Relaxed structures: Pbca ZnSb(100) on Pnma Sb2S3(100)

2 cells of ZnSb(100) on 3 of Sb2S3(100), with [01-1] along [001]; the film is strained by +4.8% and −1.0% in the plane and −1.1% along its normal. The learned potential PET-MAD placed the film on the substrate, for up to three pairs of terminations. DFT then relaxed up to 6 Å on each side of the interface, with the rest of the substrate held and the rest of the film rigid, and the same atoms of each slab alone.

The interface (72 S, 112 Sb and 64 Zn atoms), relaxed in r2SCAN+rVV10:
248
Lattice="0 11.2201 0 -11.5166 0 0 0 0 60.48" pbc="T T F"
S -10.566 2.081 6.573
S -6.727 2.081 6.573
S -2.888 2.081 6.573
Sb -8.645 0.428 7.262
Sb -4.806 0.428 7.262
Sb -0.967 0.428 7.262
S -8.645 4.945 7.313
S -4.807 4.945 7.313
S -0.968 4.945 7.313
S -10.561 9.772 8.389
S -6.722 9.772 8.389
S -2.883 9.772 8.389
Sb -10.565 3.829 8.5
Sb -6.726 3.829 8.5
Sb -2.887 3.829 8.5
Sb -8.642 7.598 9.25
Sb -4.803 7.598 9.25
Sb -0.964 7.598 9.25
S -8.642 1.307 9.533
S -4.803 1.307 9.533
S -0.964 1.307 9.533
S -10.562 6.249 10.284
S -6.724 6.249 10.284
S -2.885 6.249 10.284
Sb -10.568 10.801 10.625
Sb -6.729 10.801 10.625
Sb -2.89 10.801 10.625
S -8.643 9.023 11.301
S -4.805 9.023 11.301
S -0.966 9.023 11.301
S -10.557 3.47 12.303
S -6.718 3.47 12.303
S -2.879 3.47 12.303
Sb -8.637 5.224 12.955
Sb -4.799 5.224 12.955
Sb -0.96 5.224 12.955
S -8.637 0.681 13.227
S -4.799 0.681 13.227
S -0.96 0.681 13.227
S -10.557 6.979 14.076
S -6.718 6.979 14.076
S -2.879 6.979 14.076
Sb -10.557 1.948 14.32
Sb -6.718 1.948 14.32
Sb -2.879 1.948 14.32
Sb -8.637 9.272 14.976
Sb -4.799 9.272 14.976
Sb -0.96 9.272 14.976
S -8.637 4.241 15.221
S -4.799 4.241 15.221
S -0.96 4.241 15.221
S -10.557 10.539 16.07
S -6.718 10.539 16.07
S -2.879 10.539 16.07
Sb -10.557 5.997 16.341
Sb -6.718 5.997 16.341
Sb -2.879 5.997 16.341
S -8.637 7.751 16.994
S -4.799 7.751 16.994
S -0.96 7.751 16.994
S -10.557 2.14 18.025
S -6.718 2.14 18.025
S -2.879 2.14 18.025
Sb -8.637 0.387 18.677
Sb -4.799 0.387 18.677
Sb -0.96 0.387 18.677
S -8.637 4.929 18.949
S -4.799 4.929 18.949
S -0.96 4.929 18.949
S -10.557 9.851 19.797
S -6.718 9.851 19.797
S -2.879 9.851 19.797
Sb -10.557 3.662 20.042
Sb -6.718 3.662 20.042
Sb -2.879 3.662 20.042
Sb -8.637 7.558 20.698
Sb -4.799 7.558 20.698
Sb -0.96 7.558 20.698
S -8.637 1.369 20.943
S -4.799 1.369 20.943
S -0.96 1.369 20.943
S -10.557 6.291 21.791
S -6.718 6.291 21.791
S -2.879 6.291 21.791
Sb -10.557 10.834 22.063
Sb -6.718 10.834 22.063
Sb -2.879 10.834 22.063
S -8.637 9.08 22.715
S -4.799 9.08 22.715
S -0.96 9.08 22.715
S -10.552 3.53 23.728
S -2.963 3.502 23.715
S -6.712 3.505 23.76
Sb -8.702 5.34 24.413
Sb -4.861 5.281 24.388
Sb -0.984 5.289 24.391
S -8.608 0.726 24.613
S -0.993 0.742 24.62
S -4.83 0.655 24.729
S -10.574 7.073 25.339
S -6.717 7.011 25.54
S -2.887 6.983 25.527
Sb -10.557 1.952 25.7
Sb -6.741 1.995 25.743
Sb -2.862 2.046 25.723
Sb -8.59 9.345 26.39
Sb -0.981 9.344 26.386
Sb -4.803 9.535 26.496
S -1.003 4.203 26.613
S -8.651 4.295 26.68
S -4.833 4.301 26.684
S -10.548 10.646 27.3
S -2.82 10.641 27.577
Sb -10.548 6.131 27.737
S -6.749 10.585 27.673
Sb -6.731 5.934 27.77
Sb -2.841 5.997 27.767
S -8.706 7.796 28.417
S -0.983 7.795 28.438
S -4.762 7.718 28.456
Sb -5.014 4.23 30.44
Sb -4.178 11.089 30.442
Sb -10.804 9.977 30.514
Sb -9.677 5.139 30.596
Zn -4.44 8.527 30.72
Zn -2.712 4.292 31.689
Zn -8.519 10.069 31.704
Zn -9.961 2.966 31.929
Zn -2.446 0.876 32.141
Zn -6.403 2.71 32.092
Zn -8.06 6.594 32.103
Zn -0.627 8.331 32.059
Sb -0.455 5.616 32.238
Sb -5.37 6.474 32.179
Sb -6.274 0.055 32.34
Sb -11.278 0.809 32.393
Sb -2.547 9.351 33.652
Sb -3.465 2.771 33.805
Sb -8.191 3.766 33.815
Sb -9.204 8.38 33.754
Zn -3.916 5.442 34.348
Zn -5.126 9.757 34.332
Zn -10.93 4.188 34.405
Zn -9.749 11.019 34.428
Zn -5.405 1.151 34.837
Zn -11.137 6.817 34.815
Zn -6.555 5.642 34.86
Zn -0.934 11.132 34.868
Sb -7.973 1.543 35.53
Sb -1.246 2.523 35.517
Sb -2.199 7.2 35.463
Sb -6.989 8.174 35.496
Sb -5.072 4.383 36.807
Sb -9.898 5.325 36.808
Sb -10.83 9.993 36.807
Sb -4.14 10.935 36.808
Zn -9.449 2.76 37.45
Zn -2.467 4.003 37.452
Zn -3.691 8.37 37.45
Zn -8.225 9.613 37.452
Zn -2.249 1.349 37.888
Zn -6.785 2.592 37.891
Zn -8.007 6.959 37.888
Zn -1.027 8.202 37.891
Sb -6.338 0.028 38.536
Sb -11.162 0.969 38.535
Sb -0.58 5.638 38.536
Sb -5.404 6.579 38.535
Sb -3.459 2.832 39.866
Sb -8.28 3.771 39.871
Sb -9.217 8.442 39.866
Sb -2.522 9.381 39.871
Zn -10.884 4.156 40.513
Zn -3.906 5.398 40.512
Zn -5.125 9.766 40.513
Zn -9.665 11.008 40.512
Zn -5.341 1.197 40.952
Zn -6.569 5.568 40.954
Zn -11.099 6.807 40.952
Zn -0.811 11.178 40.954
Sb -7.948 1.575 41.6
Sb -1.259 2.523 41.594
Sb -2.19 7.185 41.6
Sb -7.017 8.133 41.594
Sb -5.072 4.383 42.931
Sb -9.898 5.325 42.932
Sb -10.83 9.993 42.931
Sb -4.14 10.935 42.932
Zn -9.449 2.76 43.575
Zn -2.467 4.003 43.576
Zn -3.691 8.37 43.575
Zn -8.225 9.613 43.576
Zn -2.249 1.349 44.013
Zn -6.785 2.592 44.016
Zn -8.007 6.959 44.013
Zn -1.027 8.202 44.016
Sb -6.338 0.028 44.661
Sb -11.162 0.969 44.66
Sb -0.58 5.638 44.661
Sb -5.404 6.579 44.66
Sb -3.459 2.832 45.99
Sb -8.28 3.771 45.995
Sb -9.217 8.442 45.99
Sb -2.522 9.381 45.995
Zn -10.884 4.156 46.637
Zn -3.906 5.398 46.636
Zn -5.125 9.766 46.637
Zn -9.665 11.008 46.636
Zn -5.341 1.197 47.077
Zn -6.569 5.568 47.079
Zn -11.099 6.807 47.077
Zn -0.811 11.178 47.079
Sb -7.948 1.575 47.724
Sb -1.259 2.523 47.718
Sb -2.19 7.185 47.724
Sb -7.017 8.133 47.718
Sb -5.072 4.383 49.055
Sb -9.898 5.325 49.057
Sb -10.83 9.993 49.055
Sb -4.14 10.935 49.057
Zn -9.465 2.775 49.717
Zn -2.491 4.012 49.717
Zn -3.707 8.385 49.717
Zn -8.249 9.622 49.717
Zn -2.269 1.367 50.103
Zn -6.81 2.599 50.108
Zn -8.027 6.978 50.103
Zn -1.052 8.209 50.108
Sb -11.121 0.939 50.824
Sb -0.556 5.588 50.812
Sb -5.363 6.549 50.824
Sb -6.314 11.198 50.812
Sb -3.361 2.871 52.224
Sb -8.363 3.663 52.217
Sb -9.12 8.481 52.224
Sb -2.605 9.274 52.217
Zn -11.065 3.716 52.504
Zn -3.44 5.558 52.478
Zn -5.306 9.326 52.504
Zn -9.198 11.168 52.478
Zn -1.404 0.345 52.783
Zn -5.699 1.73 52.786
Zn -7.163 5.955 52.783
Zn -11.457 7.34 52.786
Sb -7.922 1.579 54.106
Sb -1.259 2.545 54.133
Sb -2.164 7.189 54.106
Sb -7.018 8.155 54.133

The strained slab of Pbca ZnSb(100) alone (64 Sb and 64 Zn atoms), relaxed in r2SCAN+rVV10:
128
Lattice="0 11.2201 0 -11.5166 0 0 0 0 38.4" pbc="T T F"
Sb -4.994 4.398 7.345
Sb -9.858 5.327 7.315
Sb -10.752 10.008 7.345
Sb -4.099 10.936 7.315
Zn -9.98 3.147 8.698
Zn -2.769 4.492 8.674
Zn -4.222 8.756 8.697
Zn -8.527 10.101 8.674
Zn -2.442 0.943 8.961
Zn -6.288 2.794 8.99
Zn -8.201 6.554 8.961
Zn -0.53 8.404 8.99
Sb -6.212 0.079 9.208
Sb -11.235 0.88 9.221
Sb -0.455 5.69 9.208
Sb -5.477 6.49 9.221
Sb -3.426 2.786 10.698
Sb -8.197 3.75 10.682
Sb -9.184 8.396 10.699
Sb -2.438 9.36 10.682
Zn -10.897 4.21 11.315
Zn -3.95 5.432 11.307
Zn -5.138 9.82 11.315
Zn -9.708 11.042 11.307
Zn -5.377 1.219 11.739
Zn -11.136 6.829 11.739
Zn -0.823 0.015 11.755
Zn -6.581 5.625 11.755
Sb -7.958 1.56 12.43
Sb -1.226 2.566 12.436
Sb -2.2 7.17 12.43
Sb -6.985 8.176 12.436
Sb -5.066 4.405 13.724
Sb -9.892 5.346 13.725
Sb -10.824 10.015 13.724
Sb -4.133 10.957 13.725
Zn -9.443 2.782 14.367
Zn -2.461 4.024 14.369
Zn -3.685 8.392 14.367
Zn -8.219 9.634 14.369
Zn -2.243 1.371 14.805
Zn -6.779 2.614 14.809
Zn -8.001 6.981 14.805
Zn -1.021 8.224 14.809
Sb -6.332 0.05 15.453
Sb -11.156 0.99 15.453
Sb -0.574 5.66 15.453
Sb -5.398 6.6 15.453
Sb -3.453 2.853 16.783
Sb -8.274 3.792 16.788
Sb -9.211 8.463 16.783
Sb -2.516 9.402 16.788
Zn -10.878 4.177 17.43
Zn -3.9 5.419 17.429
Zn -5.119 9.787 17.43
Zn -9.659 11.03 17.429
Zn -5.335 1.218 17.87
Zn -6.563 5.589 17.871
Zn -11.093 6.828 17.87
Zn -0.805 11.199 17.871
Sb -7.942 1.597 18.517
Sb -1.253 2.545 18.511
Sb -2.184 7.207 18.517
Sb -7.011 8.155 18.511
Sb -5.066 4.405 19.848
Sb -9.892 5.346 19.85
Sb -10.824 10.015 19.848
Sb -4.133 10.957 19.85
Zn -9.443 2.782 20.492
Zn -2.461 4.024 20.493
Zn -3.685 8.392 20.492
Zn -8.219 9.634 20.493
Zn -2.243 1.371 20.93
Zn -6.779 2.614 20.933
Zn -8.001 6.981 20.93
Zn -1.021 8.224 20.933
Sb -6.332 0.05 21.578
Sb -11.156 0.99 21.577
Sb -0.574 5.66 21.578
Sb -5.398 6.6 21.577
Sb -3.453 2.853 22.907
Sb -8.274 3.792 22.913
Sb -9.211 8.463 22.907
Sb -2.516 9.402 22.913
Zn -10.878 4.177 23.554
Zn -3.9 5.419 23.553
Zn -5.119 9.787 23.554
Zn -9.659 11.03 23.553
Zn -5.335 1.218 23.994
Zn -6.563 5.589 23.996
Zn -11.093 6.828 23.994
Zn -0.805 11.199 23.996
Sb -7.942 1.597 24.642
Sb -1.253 2.545 24.636
Sb -2.184 7.207 24.642
Sb -7.011 8.155 24.636
Sb -5.066 4.405 25.973
Sb -9.892 5.346 25.974
Sb -10.824 10.015 25.973
Sb -4.133 10.957 25.974
Zn -9.459 2.796 26.634
Zn -2.485 4.034 26.634
Zn -3.701 8.406 26.634
Zn -8.243 9.644 26.634
Zn -2.263 1.389 27.02
Zn -6.804 2.621 27.025
Zn -8.021 6.999 27.02
Zn -1.046 8.231 27.025
Sb -6.308 -0.001 27.729
Sb -11.115 0.96 27.741
Sb -0.55 5.609 27.729
Sb -5.357 6.57 27.741
Sb -3.355 2.893 29.141
Sb -8.357 3.685 29.134
Sb -9.114 8.503 29.141
Sb -2.599 9.295 29.134
Zn -11.059 3.737 29.421
Zn -3.434 5.579 29.395
Zn -5.3 9.348 29.421
Zn -9.192 11.189 29.395
Zn -1.398 0.367 29.701
Zn -5.693 1.751 29.703
Zn -7.157 5.977 29.701
Zn -11.451 7.361 29.703
Sb -7.916 1.6 31.023
Sb -2.158 7.21 31.023
Sb -1.253 2.567 31.05
Sb -7.012 8.177 31.05
